Relaxed structures: Pnma YF3(010) on P42/nmc ZrO2(100)

2 cells of YF3(010) on 3 of ZrO2(100), with [100] along [011]; the film is strained by +2.6% and −1.1% in the plane and −0.1% along its normal. The learned potential PET-MAD placed the film on the substrate, for up to three pairs of terminations. DFT then relaxed up to 6 Å on each side of the interface, with the rest of the substrate held and the rest of the film rigid, and the same atoms of each slab alone.

The strained slab of Pnma YF3(010) alone (72 F and 24 Y atoms), relaxed in r2SCAN+rVV10:
96
Lattice="3.5958 5.2012 0 -7.1917 5.2012 0 0 0 33.6" pbc="T T F"
F -1.192 2.527 7.012
F -4.789 5.127 7.012
F -0.151 5.645 6.997
F -3.748 8.246 6.997
F 0.231 0.44 8.175
F -3.365 3.04 8.176
F 1.039 3.765 8.216
F -2.556 6.366 8.217
Y -1.433 4.36 8.259
Y 1.625 6.064 8.253
Y -5.03 6.961 8.259
Y -1.971 8.663 8.253
F -1.152 2.532 9.576
F -4.747 5.133 9.576
F -0.174 5.746 9.576
F -3.77 8.345 9.576
F 1.296 2.091 10.384
F -2.3 4.693 10.383
F 2.229 5.349 10.381
F -1.367 7.95 10.38
Y -0.573 1.853 11.685
F -2.8 2.252 11.695
F 0.142 4.037 11.688
Y -4.168 4.454 11.684
F -6.396 4.852 11.695
Y -1.006 6.076 11.682
F -3.453 6.637 11.687
Y -4.602 8.676 11.682
F 1.308 2.068 12.957
F -2.287 4.668 12.957
F 2.19 5.344 12.959
F -1.406 7.945 12.959
F -1.099 2.506 13.818
F -4.695 5.106 13.818
F -0.222 5.782 13.818
F -3.818 8.383 13.818
F -3.296 2.976 15.092
F 0.937 3.816 15.095
Y -1.522 4.383 15.094
F -6.892 5.576 15.092
Y 1.667 5.992 15.094
F -2.659 6.417 15.095
Y -5.118 6.984 15.094
Y -1.928 8.592 15.094
F -1.095 2.505 16.368
F -4.691 5.105 16.368
F -0.22 5.78 16.372
F -3.816 8.381 16.372
F 1.309 2.067 17.23
F -2.286 4.668 17.23
F 2.185 5.344 17.231
F -1.41 7.944 17.231
Y -0.579 1.86 18.506
F -2.805 2.272 18.509
F 0.152 4.034 18.504
Y -4.175 4.461 18.506
F -6.401 4.872 18.509
Y -0.986 6.066 18.506
F -3.444 6.634 18.504
Y -4.582 8.667 18.506
F 1.308 2.068 19.782
F -2.287 4.668 19.782
F 2.19 5.344 19.784
F -1.406 7.945 19.784
F -1.099 2.506 20.642
F -4.695 5.106 20.642
F -0.222 5.782 20.642
F -3.818 8.383 20.642
F -3.301 2.99 21.911
F 0.939 3.812 21.918
Y -1.508 4.375 21.928
F -6.897 5.59 21.911
Y 1.664 5.991 21.925
F -2.656 6.413 21.918
Y -5.104 6.976 21.928
Y -1.932 8.591 21.925
F -1.137 2.496 23.223
F -4.733 5.097 23.223
F -0.213 5.762 23.22
F -3.809 8.362 23.22
F 1.263 2.102 24.04
F -2.333 4.703 24.04
F 2.236 5.319 24.042
F -1.36 7.92 24.042
Y -0.54 1.795 25.365
F -2.74 2.216 25.445
F 0.049 4.084 25.4
Y -4.135 4.396 25.365
F -6.336 4.816 25.445
Y -1.067 6.091 25.358
F -3.546 6.685 25.4
Y -4.663 8.691 25.358
F 1.244 2.213 26.631
F -2.352 4.814 26.631
F 2.278 5.328 26.615
F -1.318 7.928 26.615
